Relaxed structures from a DFT study of an O vacancy near the interface of Al2O3 on Si(001)

They can include metastable forms and reference structures, such as a clean host or a free molecule. Learned potentials proposed many of the starting structures, and made any amorphous part.

A periodic cell (Al108H8O185Si208, charge +1, net moment 1 μB), relaxed in HSE06:
509
Lattice="10.8885 10.8885 0 -10.8885 10.8885 0 0.0498 0.3116 31.9149" pbc="T T T"
O 1.438 4.257 0.055
O -6.863 7.089 0.127
O 4.018 7.093 0.123
O 1.419 15.114 0.064
Si 0.223 5.303 0.544
Si -5.796 5.915 0.548
Si 5.997 10.424 0.496
Si 0.213 16.169 0.532
Si -2.541 2.592 0.569
Si 5.099 5.934 0.552
Si -4.898 10.424 0.556
Si -2.524 13.461 0.558
Si -0.22 0.446 0.714
Si 2.544 3.195 0.709
Si -7.862 8.233 0.746
Si 3.025 8.255 0.717
Si -3.168 8.768 0.668
Si 7.727 8.769 0.653
Si -0.201 11.339 0.674
Si 2.538 14.067 0.705
Si -4.097 6.97 1.849
Si 1.373 6.964 1.812
Si 6.797 6.98 1.846
Si 6.86 12.218 1.843
Si 1.365 17.829 1.815
Si -1.332 4.169 1.889
Si -1.4 9.706 1.886
Si 9.476 9.697 1.906
Si -4.014 12.223 1.863
Si -1.338 15.047 1.884
Si 1.419 1.552 1.971
Si 4.099 4.342 1.984
Si -6.593 9.655 2.031
Si 4.304 9.669 1.996
Si 1.417 12.432 1.967
Si 4.09 15.219 1.981
Si 5.509 13.722 3.148
Si -2.693 5.592 3.171
Si 0.029 8.319 3.175
Si -8.056 11.04 3.245
Si 2.838 11.037 3.229
Si -5.376 13.727 3.156
Si -2.695 16.478 3.165
Si 0.029 19.197 3.178
Si -0.001 2.856 3.331
Si 2.702 5.659 3.311
Si -0.002 13.738 3.327
Si 2.698 16.534 3.315
Si -5.35 8.251 3.392
Si 5.536 8.267 3.372
Si -2.677 11.022 3.363
Si 8.195 11.026 3.358
Si -4.036 4.206 4.538
Si 1.422 9.669 4.544
Si -4.033 15.101 4.542
Si 1.383 4.245 4.639
Si -1.331 6.956 4.556
Si -9.474 9.665 4.552
Si -6.732 12.422 4.596
Si 4.153 12.419 4.586
Si 1.379 15.123 4.642
Si -1.333 17.837 4.555
Si -1.326 1.495 4.685
Si -6.788 6.94 4.679
Si 4.106 6.954 4.668
Si -4.003 9.632 4.709
Si 6.878 9.634 4.699
Si -1.319 12.383 4.692
Si -5.394 5.544 5.948
Si 5.497 5.558 5.942
Si -2.699 2.884 5.974
Si 2.773 2.871 5.959
Si 0.024 5.611 5.962
Si -8.14 8.327 5.979
Si -2.635 8.275 6.013
Si 2.753 8.335 5.971
Si -10.817 11.004 5.961
Si -5.396 11.042 5.982
Si 0.084 11.005 5.962
Si 5.489 11.04 5.968
Si -2.693 13.778 5.976
Si 2.774 13.751 5.956
Si 0.021 16.495 5.963
Si -2.641 19.164 6
Si 1.42 1.49 7.316
Si -1.321 4.236 7.319
Si 4.141 4.22 7.309
Si -4.03 6.905 7.322
Si 6.856 6.917 7.32
Si 1.41 6.959 7.32
Si -6.768 9.674 7.329
Si -1.263 9.654 7.33
Si 4.126 9.68 7.32
Si -4.03 12.401 7.34
Si 1.429 12.375 7.322
Si 6.848 12.389 7.33
Si -1.321 15.128 7.329
Si 4.139 15.093 7.314
Si 1.399 17.84 7.327
Si -1.28 20.54 7.326
Si 0.041 2.853 8.664
Si -2.664 5.572 8.697
Si 2.792 5.59 8.66
Si -5.392 8.292 8.663
Si 0.079 8.311 8.697
Si 5.496 8.306 8.662
Si -8.125 11.019 8.691
Si -2.634 11.025 8.667
Si 2.783 11.02 8.692
Si 8.233 11.016 8.663
Si 0.049 13.742 8.665
Si 5.484 13.743 8.68
Si -5.4 13.766 8.68
Si -2.666 16.477 8.696
Si 2.782 16.459 8.659
Si 0.059 19.198 8.695
Si -1.314 1.483 10.043
Si -4.018 4.186 10.028
Si 1.421 4.221 9.995
Si -6.738 6.913 10.027
Si 4.156 6.941 10.036
Si -1.289 6.953 10.024
Si -3.995 9.648 10.002
Si 6.871 9.658 10.023
Si -6.752 12.387 10.008
Si 4.136 12.382 10.035
Si -4.024 15.114 10.036
Si 1.415 15.101 10.016
Si -1.311 17.859 10.042
Si -9.485 9.659 10.062
Si 1.438 9.659 10.06
Si -1.29 12.381 10.057
Si -5.342 11.048 11.32
Si -8.13 13.728 11.348
Si 0.025 0.122 11.429
Si -2.69 2.824 11.413
Si -5.338 5.56 11.378
Si 0.078 5.59 11.354
Si -8.116 8.265 11.37
Si -2.641 8.296 11.391
Si 2.796 8.284 11.405
Si 8.217 8.313 11.42
Si 0.085 11.017 11.424
Si 5.541 11.055 11.368
Si -2.688 13.743 11.394
Si 2.754 13.72 11.38
Si -5.332 16.504 11.404
Si 0.059 16.485 11.355
Si -6.681 9.647 12.597
Si -6.706 15.068 12.634
Si -1.3 4.23 12.67
Si 4.197 9.683 12.675
Si -9.487 12.391 12.742
Si 4.179 15.048 12.668
Si -1.341 15.163 12.686
Si -3.941 6.886 12.751
Si 1.428 6.911 12.76
Si -1.284 9.649 12.767
Si 9.521 9.68 12.821
Si -4.025 12.366 12.773
Si 1.415 12.391 12.809
Si 6.853 12.367 12.836
Si -3.976 17.847 12.838
Si 1.402 17.807 12.754
Si -8.046 10.957 13.938
Si 2.865 5.492 13.993
Si -5.325 8.323 13.959
Si 2.85 16.395 13.983
Si -0.006 2.9 14.058
Si 0.039 8.252 14.134
Si 5.549 8.421 14.1
Si -2.641 11.022 14.135
Si 2.873 10.988 14.075
Si -5.426 13.747 14.09
Si -0.05 13.82 14.052
Si -0.016 19.149 14.113
Si -2.571 5.512 14.152
Si 5.465 13.756 14.162
Si -2.599 16.448 14.209
Si 8.18 11.035 14.279
Si -6.674 6.935 15.224
Si 4.177 6.959 15.248
Si -9.436 9.647 15.271
Si 1.449 15.08 15.331
Si 1.523 4.121 15.351
Si -3.931 9.527 15.421
Si 1.453 9.658 15.373
Si -6.767 12.295 15.387
Si -4.014 4.198 15.502
Si -1.397 12.514 15.509
Si -4.094 15.106 15.498
Si -1.339 1.626 15.55
Si -1.205 6.83 15.591
Si 4.109 12.382 15.566
Si 6.78 9.697 15.712
Si -1.279 17.83 15.654
Si -10.359 11.439 16.415
Si 0.484 11.497 16.414
Si -8.645 13.094 16.547
Si 2.708 19.016 16.511
Si -5.118 5.923 16.637
Si 2.699 8.112 16.606
Si -5.248 11.012 16.61
Si 2.156 13.204 16.568
Si 0.599 5.733 16.746
Si 5.714 5.935 16.668
Si 0.547 16.711 16.721
Si -2.769 8.034 16.887
Si -3.109 13.511 16.944
Si 7.987 13.63 17.027
Si -2.884 19.011 17.009
O 1.611 6.979 17.147
Si 5.616 11.352 17.099
O 1.605 17.919 17.09
O -3.993 6.978 17.269
O -4.054 12.084 17.288
O -4.008 17.818 17.316
O 7 12.286 17.505
O -7.327 8.795 17.678
H 4.958 5.381 17.811
O 3.635 8.681 17.781
H 5.012 16.253 17.768
H -10.576 11.101 17.861
H 0.188 11.246 17.858
O 0.536 4.994 18.215
O -2.041 8.687 18.161
O -8.607 13.193 18.215
O 2.133 13.325 18.233
O 0.469 15.985 18.192
O -2.602 3.397 18.445
O 8.584 8.789 18.356
O -3.038 13.832 18.556
O 5.207 11.324 18.733
Al -3.612 11.896 19.104
Al 1.196 3.599 19.269
O 1.596 10.076 19.303
Al 1.628 11.8 19.291
Al 1.022 14.585 19.291
Al -7.444 8.764 19.395
Al -9.129 11.763 19.355
Al 7.064 11.832 19.406
Al 3.735 8.317 19.455
O -9.086 10.009 19.45
O -3.888 10.151 19.481
O -1.937 11.485 19.485
O 2.64 4.654 19.594
O 8.82 11.546 19.619
O 0.437 2.025 19.721
Al 1.222 6.043 19.728
O 5.409 7.587 19.708
O -5.68 7.738 19.733
Al -2.12 9.616 19.669
O 2.417 15.637 19.748
Al 1.152 17.016 19.748
O -3.036 5.693 19.808
O 0.38 12.996 19.789
O 5.365 15.717 19.844
Al 8.701 9.64 19.909
O -5.311 15.486 19.902
O -2.945 16.408 19.857
O -0.152 7.181 20.046
O 2.278 7.492 19.995
O 2.228 18.474 20.022
Al -3.273 3.861 20.104
Al -4.704 6.313 20.068
O -4.821 12.677 20.116
Al -4.561 17.059 20.086
O -0.199 18.153 20.125
O -6.431 10.023 20.189
Al -3.528 14.637 20.182
Al 0.898 8.788 20.316
O 6.973 10.178 20.256
O 6.58 13.253 20.284
Al 4.434 11.205 20.413
Al 0.865 19.683 20.445
Al -4.893 9.125 20.47
O 2.897 12.051 20.524
O 0.047 15.658 20.511
Al -1.024 1.659 20.637
Al 3.992 4.432 20.647
O 0.433 4.657 20.601
Al -1.786 6.707 20.585
O 4.313 9.493 20.647
Al -6.216 11.689 20.6
O -7.912 12.2 20.565
Al -1.051 12.457 20.631
O -0.665 9.635 20.719
Al 3.894 15.456 20.653
Al -1.694 17.376 20.713
O -0.656 20.607 20.8
O -2.748 8.209 20.854
Al 6.024 8.824 20.921
O -1.798 3.214 21.101
O -2.124 13.787 21.06
O -2.757 18.945 21.051
O 4.126 14.022 21.679
O 6.18 6.495 21.845
O -4.687 6.6 21.829
O -6.698 14.018 21.816
O 5.304 11.666 21.89
O 3.447 5.543 22.025
Al 2.698 12.985 22.026
O 6.951 14.98 22.035
O -0.334 1.003 22.135
Al -0.464 4.58 22.093
O -1.8 5.799 22.145
O 1.385 9.2 22.107
O -0.374 11.759 22.078
Al 5.867 13.446 22.052
O -4.041 14.838 22.084
O 3.474 16.58 22.072
O -4.536 9.39 22.182
Al -7.987 12.803 22.231
O 1.526 14.31 22.208
Al -0.253 15.339 22.217
O 1.387 20.135 22.177
O -5.907 11.76 22.344
O -1.796 16.46 22.262
O 1.612 3.141 22.472
Al -0.25 9.977 22.476
Al -5.144 13.448 22.535
Al -0.254 20.977 22.566
Al -2.845 8.553 22.675
O 6.26 9.168 22.69
Al 4.715 6.468 22.802
Al -6.132 6.665 22.782
Al 8.213 8.435 22.85
Al -2.543 3.196 22.917
Al 6.733 10.983 22.898
O 7.421 12.608 22.888
Al -2.549 13.964 22.887
Al 2.186 4.719 23.005
Al -3.664 5.64 23.046
O 0.733 5.7 23.035
O -3.615 12.55 23.039
Al 2.26 15.694 23.004
O -0.976 8.369 23.127
Al -4.346 10.923 23.078
Al -3.623 16.435 23.118
O 0.765 16.596 23.066
O -0.89 19.188 23.157
O 4.021 7.975 23.262
O 8.406 10.22 23.262
O 2.041 11.962 23.3
O -0.797 13.995 23.334
Al 0.46 2.008 23.447
O -0.801 3.323 23.374
O -6.816 8.181 23.358
Al 2.453 8.768 23.394
O -8.781 11.774 23.393
Al -8.496 8.803 23.497
O -2.733 10.18 23.483
Al 0.272 12.533 23.633
Al -0.029 7.068 23.924
O -3.317 7.293 23.863
O 5.35 13.692 23.97
O 5.471 16.561 24.034
Al -0.005 17.915 23.986
O -3.219 18.038 23.952
O -5.382 16.44 24.052
Al 5.001 9.238 24.24
O -2.913 4.45 24.264
O -0.231 10.807 24.273
O -5.64 13.644 24.258
O -2.899 15.188 24.282
O -0.066 21.596 24.332
O 2.991 15.037 24.433
O 2.972 4.2 24.491
O 5.784 10.872 24.469
O 1.443 7.913 24.577
O 3.24 9.887 24.553
O -5.319 10.745 24.641
O 1.456 18.709 24.619
Al -6.177 9.196 24.729
Al 4.764 15.155 24.706
Al -1.811 10.394 24.944
Al 9.169 10.444 24.882
Al -6.182 15.171 24.865
O -7.878 9.726 24.96
Al -9.065 11.351 25.142
Al 2.195 11.368 25.052
Al 5.123 12.363 25.059
O 0.91 2.162 25.271
O -0.643 6.199 25.345
Al -5.993 12.255 25.256
O 1.016 12.92 25.355
O -0.647 17.023 25.358
Al -2.024 5.111 25.591
Al -3.498 7.687 25.563
Al 7.375 7.677 25.64
O 5.69 8.321 25.62
O 3.473 12.503 25.621
Al -2.037 15.936 25.593
O 8.552 9.021 25.726
O -5.164 8.292 25.818
O -7.641 12.437 25.752
Al 2.322 14.048 25.845
Al 2.238 3.189 25.894
O -2.34 8.979 25.873
Al 1.943 8.418 26.239
O 8.554 11.469 26.205
O -2.412 11.448 26.254
Al 1.945 19.369 26.26
O -3.174 6.172 26.436
O 1.474 10.221 26.409
O -3.198 16.972 26.427
O -9.616 10.245 26.549
O 4.496 15.25 26.486
O 1.808 4.935 26.586
O 5.883 12.908 26.566
O -6.443 15.254 26.607
O 1.848 15.79 26.601
O -5.148 12.812 26.703
O -1.057 4.261 26.826
O 3.434 7.448 26.764
O -1.04 15.093 26.8
O 3.438 18.359 26.79
Al 0.236 5.757 26.947
Al 0.262 16.633 26.924
Al 3.33 5.725 27.15
Al 3.41 16.621 27.084
O 0.769 7.521 27.214
Al -3.602 12.233 27.24
Al 7.356 12.25 27.192
O 0.743 18.412 27.2
Al 5.176 8.118 27.412
Al 8.183 9.733 27.38
Al -2.693 9.734 27.506
Al -5.636 8.122 27.602
O 7.197 8.264 27.656
Al 0.422 10.873 27.726
O 2.754 13.758 27.7
Al 4.73 13.757 27.677
O 2.679 2.911 27.804
Al -6.232 13.759 27.802
Al 0.311 21.729 27.889
Al -1.235 3.011 28.023
O -3.684 8.32 27.952
O -0.937 9.741 27.999
Al -1.254 13.855 27.989
O -1.045 20.593 28.056
Al -3.275 6.601 28.194
O 7.025 10.878 28.217
O 7.949 13.54 28.183
O -2.972 13.551 28.167
Al -3.309 17.456 28.162
O -5.264 6.497 28.282
O 5.611 6.535 28.26
O -3.869 10.9 28.326
O -0.287 12.41 28.318
O -0.326 1.533 28.392
O 4.669 9.425 28.377
O -6.253 9.463 28.444
O -1.445 6.876 28.53
Al -0.261 8.142 28.524
O -1.498 17.764 28.542
Al -0.295 19.005 28.518
O 0.487 5.217 28.708
O 0.478 16.111 28.676
O 4.422 12.24 28.773
Al 1.885 15.084 28.788
O 3.303 16.152 28.849
O 3.276 5.296 28.923
O 1.793 10.945 28.923
O -6.535 12.26 28.894
Al 2.697 12.438 28.942
Al 1.871 4.201 28.968
O -9.143 10.945 29.006
Al -8.261 12.437 29.016
O 5.596 14.65 28.97
O -5.318 14.67 29.026
Al 5.433 10.749 29.13
Al -5.482 10.778 29.212
O -2.94 5.229 29.295
O -2.959 16.103 29.289
Al 4.977 16.254 29.446
Al 4.983 5.417 29.455
Al 7.28 14.527 29.548
Al -1.097 5.416 29.648
Al -3.622 14.521 29.556
Al -1.106 16.283 29.623
O -1.026 3.53 29.713
O -1.02 14.39 29.672
O 1.628 13.601 29.842
O 0.572 8.581 29.911
O 0.549 19.475 29.89
O 1.583 2.697 29.958
Al -0.099 2.081 30.232
Al -0.044 12.97 30.163
Al -9.517 9.931 30.436
Al 1.399 9.953 30.38
O 5.698 10.909 30.842
O -5.217 10.928 30.914
O 0.398 11.337 31.026
O -10.541 11.306 31.069
O 5.507 16.434 31.053
O -5.351 16.477 31.053
O -0.612 6.022 31.19
H -2.709 8.715 31.195
H 8.211 8.703 31.191
O -3.362 14.046 31.173
O 7.522 14.06 31.173
O -0.615 16.88 31.17
O 2.614 9.623 31.507
H 3.378 13.749 31.527
H -7.488 13.776 31.538
O -8.299 9.604 31.552
O -1.12 1.997 31.909
O -1.105 12.88 31.881
